Relaxed structures: Fd-3m YRh2(100) on Pm-3m LiTl(100)

2 cells of YRh2(100) on 5 of LiTl(100), with [010] along [012]; the film is strained by +2.5% and +2.5% in the plane and −3.1% along its normal. The learned potential PET-MAD placed the film on the substrate, for up to three pairs of terminations. DFT then relaxed up to 6 Å on each side of the interface, with the rest of the substrate held and the rest of the film rigid, and the same atoms of each slab alone.

The interface (20 Li, 28 Rh, 20 Tl and 14 Y atoms), relaxed in r2SCAN+rVV10:
82
Lattice="3.4298 6.8595 0 -6.8595 3.4298 0 0 0 38.4" pbc="T T F"
Tl -1.715 1.702 6.811
Tl -5.145 5.132 6.811
Tl -1.715 5.132 6.811
Tl 1.715 5.132 6.811
Tl -1.715 8.561 6.811
Li -3.428 3.425 8.682
Li 0.002 3.425 8.682
Li -3.428 6.855 8.682
Li 0.002 6.855 8.682
Li -3.428 10.285 8.682
Tl -1.719 1.711 10.251
Tl -5.149 5.141 10.251
Tl -1.719 5.141 10.251
Tl 1.71 5.141 10.251
Tl -1.719 8.57 10.251
Li 0 0 11.96
Li -3.43 3.43 11.96
Li 0 3.43 11.96
Li -3.43 6.859 11.96
Li 0 6.859 11.96
Tl -1.715 1.715 13.675
Tl -5.145 5.145 13.675
Tl -1.715 5.145 13.675
Tl 1.715 5.145 13.675
Tl -1.715 8.574 13.675
Li -6.856 3.432 15.367
Li -3.511 3.651 15.443
Li 0.079 6.632 15.443
Li 0.184 3.479 15.569
Li -3.633 6.807 15.58
Tl -1.695 1.857 16.863
Tl -1.746 8.42 16.864
Tl -1.728 5.141 17.651
Tl 1.559 4.898 17.846
Tl -5.023 5.358 17.839
Li 3.413 6.844 18.167
Li -3.672 3.159 18.336
Li 0.231 7.112 18.335
Li -0.881 2.597 19.52
Li -2.57 7.672 19.518
Rh -3.035 4.754 20.148
Rh -0.419 5.512 20.146
Rh -5.54 3.88 20.219
Rh 2.087 6.381 20.222
Y 1.705 3.416 20.954
Y -0.012 8.562 21.057
Rh -0.452 1.269 21.93
Rh -1.335 3.847 21.924
Rh -2.118 6.418 21.925
Rh -2.999 8.995 21.931
Y -4.305 4.293 22.821
Y 0.852 5.97 22.82
Rh -2.174 2.134 23.722
Rh 0.43 3.009 23.697
Rh -3.882 7.256 23.698
Rh -1.278 8.13 23.722
Y -1.726 5.132 24.644
Y 3.418 6.847 24.639
Rh -3.87 2.989 25.541
Rh 1.275 4.704 25.541
Rh -4.727 5.561 25.541
Rh 0.418 7.276 25.541
Y -0.869 2.56 26.447
Y -2.583 7.705 26.447
Rh -5.6 3.84 27.368
Rh -2.998 4.71 27.366
Rh -0.455 5.555 27.368
Rh 2.146 6.425 27.366
Y 1.705 3.419 28.228
Y -0.01 8.564 28.228
Rh -0.441 1.286 29.234
Rh -1.295 3.832 29.232
Rh -2.156 6.431 29.234
Rh -3.01 8.977 29.232
Y -4.302 4.276 29.923
Y 0.843 5.991 29.923
Rh -2.24 2.097 30.955
Rh 0.503 3.021 30.954
Rh -3.955 7.242 30.955
Rh -1.212 8.165 30.954
Y -1.727 5.122 31.705
Y 3.418 6.836 31.705

The strained slab of Fd-3m YRh2(100) alone (28 Rh and 14 Y atoms), relaxed in r2SCAN+rVV10:
42
Lattice="3.4298 6.8595 0 -6.8595 3.4298 0 0 0 25.6" pbc="T T F"
Rh -5.52 3.868 7.093
Rh -3.083 4.682 7.092
Rh -0.376 5.583 7.092
Rh 2.061 6.396 7.093
Y 1.699 3.417 7.644
Y -0.015 8.562 7.644
Rh -0.449 1.292 8.759
Rh -1.295 3.828 8.759
Rh -2.164 6.436 8.759
Rh -3.01 8.972 8.759
Y -4.301 4.275 9.581
Y 0.843 5.99 9.581
Rh -2.213 2.113 10.489
Rh 0.47 3.007 10.489
Rh -3.928 7.257 10.489
Rh -1.245 8.152 10.489
Y -1.729 5.133 11.398
Y 3.416 6.847 11.398
Rh -3.873 2.989 12.351
Rh 1.272 4.704 12.351
Rh -4.73 5.561 12.351
Rh 0.414 7.276 12.351
Y -0.872 2.56 13.257
Y -2.587 7.705 13.257
Rh -5.603 3.84 14.178
Rh -3.002 4.71 14.176
Rh -0.458 5.555 14.178
Rh 2.143 6.425 14.176
Y 1.702 3.42 15.038
Y -0.013 8.564 15.038
Rh -0.444 1.287 16.044
Rh -1.298 3.832 16.042
Rh -2.159 6.431 16.044
Rh -3.013 8.977 16.042
Y -4.305 4.276 16.733
Y 0.84 5.991 16.733
Rh -2.244 2.097 17.765
Rh 0.499 3.021 17.765
Rh -3.958 7.242 17.765
Rh -1.216 8.166 17.765
Y -1.73 5.122 18.515
Y 3.415 6.837 18.515

The interface (20 Li, 28 Rh, 20 Tl and 14 Y atoms), relaxed in r2SCAN+rVV10:
82
Lattice="3.4298 6.8595 0 -6.8595 3.4298 0 0 0 38.4" pbc="T T F"
Li -3.439 3.428 6.68
Li -0.009 3.428 6.68
Li -3.439 6.858 6.68
Li -0.01 6.858 6.68
Li 3.42 6.858 6.68
Tl -1.722 1.714 8.148
Tl -5.152 5.144 8.148
Tl -1.722 5.144 8.148
Tl 1.707 5.144 8.148
Tl -1.722 8.574 8.148
Li -0.001 0.002 9.86
Li -3.431 3.432 9.86
Li -0.001 3.432 9.86
Li -3.431 6.862 9.86
Li -0.002 6.862 9.86
Tl -1.715 1.715 11.521
Tl -5.145 5.145 11.521
Tl -1.715 5.145 11.521
Tl 1.715 5.145 11.521
Tl -1.715 8.574 11.521
Li 0 0 13.235
Li -3.43 3.43 13.235
Li 0 3.43 13.235
Li -3.43 6.859 13.235
Li 0 6.859 13.235
Tl -1.701 5.18 14.954
Tl -5.059 4.933 15.079
Tl 1.657 5.342 15.114
Tl -1.895 1.654 15.236
Tl -1.599 8.623 15.257
Li 0.047 3.222 16.406
Li -3.496 7.019 16.555
Li 3.323 6.739 17.725
Li 0.077 7.149 17.845
Tl -1.855 4.873 17.93
Li -3.972 2.86 18.058
Tl 1.335 4.845 18.215
Tl -5.021 5.297 18.185
Tl -1.134 2.172 19.341
Tl -2.578 7.792 19.381
Rh -0.593 5.614 20.241
Rh -5.718 3.695 20.269
Rh -3.195 4.55 20.26
Rh 1.923 6.419 20.312
Y 1.539 3.338 21.063
Y -0.158 8.503 21.163
Rh -1.398 3.785 21.996
Rh -2.363 6.347 22.019
Rh -3.221 8.892 22.047
Rh -0.537 1.23 22.063
Y -4.46 4.213 22.93
Y 0.682 5.91 22.929
Rh -2.31 2.079 23.844
Rh -1.455 8.059 23.847
Rh 0.27 2.953 23.859
Rh -4.039 7.185 23.86
Y -1.886 5.066 24.744
Y 3.258 6.782 24.747
Rh -4.028 2.927 25.662
Rh 1.116 4.642 25.662
Rh -4.886 5.499 25.662
Rh 0.259 7.214 25.662
Y -1.027 2.498 26.569
Y -2.742 7.643 26.569
Rh -5.758 3.778 27.489
Rh -3.157 4.648 27.487
Rh -0.613 5.493 27.489
Rh 1.988 6.363 27.487
Y 1.546 3.358 28.35
Y -0.169 8.502 28.35
Rh -0.599 1.225 29.356
Rh -1.454 3.77 29.354
Rh -2.314 6.369 29.356
Rh -3.168 8.915 29.354
Y -4.46 4.214 30.045
Y 0.684 5.929 30.045
Rh -2.399 2.035 31.076
Rh 0.344 2.959 31.076
Rh -4.114 7.18 31.076
Rh -1.371 8.104 31.076
Y -1.885 5.06 31.827
Y 3.259 6.775 31.827

The interface (20 Li, 28 Rh, 20 Tl and 14 Y atoms), relaxed in r2SCAN+rVV10:
82
Lattice="3.4298 6.8595 0 -6.8595 3.4298 0 0 0 38.4" pbc="T T F"
Tl -1.715 1.702 6.717
Tl -5.145 5.132 6.717
Tl -1.715 5.132 6.717
Tl 1.715 5.132 6.717
Tl -1.715 8.561 6.717
Li -3.428 3.425 8.589
Li 0.002 3.425 8.589
Li -3.428 6.855 8.589
Li 0.002 6.855 8.589
Li -3.428 10.285 8.589
Tl -1.719 1.711 10.158
Tl -5.149 5.141 10.158
Tl -1.719 5.141 10.158
Tl 1.71 5.141 10.158
Tl -1.719 8.57 10.158
Li 0 0 11.867
Li -3.43 3.43 11.867
Li 0 3.43 11.867
Li -3.43 6.859 11.867
Li 0 6.859 11.867
Tl -1.715 1.715 13.582
Tl -5.145 5.145 13.582
Tl -1.715 5.145 13.582
Tl 1.715 5.145 13.582
Tl -1.715 8.574 13.582
Li -3.476 6.87 15.132
Li -3.481 3.344 15.22
Li 0.058 3.386 15.226
Li -6.732 3.488 15.499
Li 0.036 7.001 15.501
Tl -1.784 4.965 16.791
Tl 1.727 5.249 17.13
Tl -1.349 1.836 17.344
Tl -5.009 5.555 17.293
Tl -2.036 7.87 17.444
Li -3.719 3.168 18.061
Li -6.194 3.277 18.845
Li -0.295 4.984 19.166
Li -3.107 5.493 19.384
Li 1.656 7.029 19.468
Rh -4.143 7.944 19.617
Rh -2.113 2.779 19.827
Y 0.649 2.494 20.442
Y -1.166 7.904 20.517
Rh -4.109 3.864 21.293
Rh -1.606 4.761 21.439
Rh 1.032 5.521 21.393
Rh -3.324 9.795 21.366
Y -1.931 1.649 22.32
Y -3.684 6.817 22.299
Rh -5.84 4.731 23.136
Rh 0.143 3.888 23.169
Rh -0.679 6.47 23.172
Rh -1.541 9.042 23.155
Y -2.836 4.277 24.093
Y 2.324 5.989 24.113
Rh -0.692 2.16 24.975
Rh -4.984 6.451 24.979
Rh -2.414 7.329 24.97
Rh 0.156 8.189 25.001
Y -5.403 3.465 25.89
Y -0.259 5.18 25.89
Rh -2.402 3.036 26.797
Rh -3.26 5.609 26.797
Rh 1.885 7.323 26.797
Rh -4.117 8.181 26.797
Y 0.534 2.587 27.72
Y -1.181 7.732 27.72
Rh -4.099 3.897 28.654
Rh -1.544 4.748 28.658
Rh 1.046 5.612 28.654
Rh -3.259 9.892 28.658
Y -2.087 1.71 29.462
Y -3.802 6.855 29.462
Rh 0.156 3.842 30.396
Rh -5.871 4.77 30.402
Rh -0.726 6.485 30.402
Rh -1.559 8.987 30.396
Y -2.847 4.316 31.316
Y 2.298 6.031 31.316
Rh -1.039 2.054 31.866
Rh -2.754 7.198 31.866

The strained slab of Fd-3m YRh2(100) alone (28 Rh and 14 Y atoms), relaxed in r2SCAN+rVV10:
42
Lattice="3.4298 6.8595 0 -6.8595 3.4298 0 0 0 25.6" pbc="T T F"
Rh -2.24 2.657 6.815
Rh -3.955 7.802 6.815
Y 0.633 2.55 7.341
Y -1.082 7.698 7.341
Rh -4.022 3.824 8.321
Rh -1.538 4.659 8.322
Rh 1.123 5.538 8.321
Rh -3.253 9.804 8.322
Y -1.909 1.59 9.192
Y -3.623 6.735 9.191
Rh -5.814 4.744 10.024
Rh -0.67 6.459 10.024
Rh 0.203 3.836 10.057
Rh -1.512 8.981 10.057
Y -2.778 4.223 10.971
Y 2.367 5.938 10.972
Rh -0.662 2.134 11.888
Rh -4.957 6.423 11.911
Rh -2.377 7.278 11.888
Rh 0.187 8.138 11.911
Y -5.368 3.426 12.796
Y -0.223 5.141 12.796
Rh -2.366 2.998 13.703
Rh -3.224 5.57 13.703
Rh 1.921 7.285 13.703
Rh -4.081 8.142 13.703
Y 0.57 2.549 14.625
Y -1.145 7.693 14.625
Rh -4.063 3.858 15.56
Rh -1.508 4.709 15.563
Rh 1.081 5.573 15.56
Rh -3.223 9.854 15.563
Y -2.051 1.671 16.368
Y -3.766 6.816 16.368
Rh 0.192 3.804 17.302
Rh -5.835 4.732 17.308
Rh -0.69 6.446 17.308
Rh -1.523 8.948 17.302
Y -2.811 4.278 18.222
Y 2.334 5.992 18.222
Rh -1.003 2.015 18.771
Rh -2.718 7.16 18.771
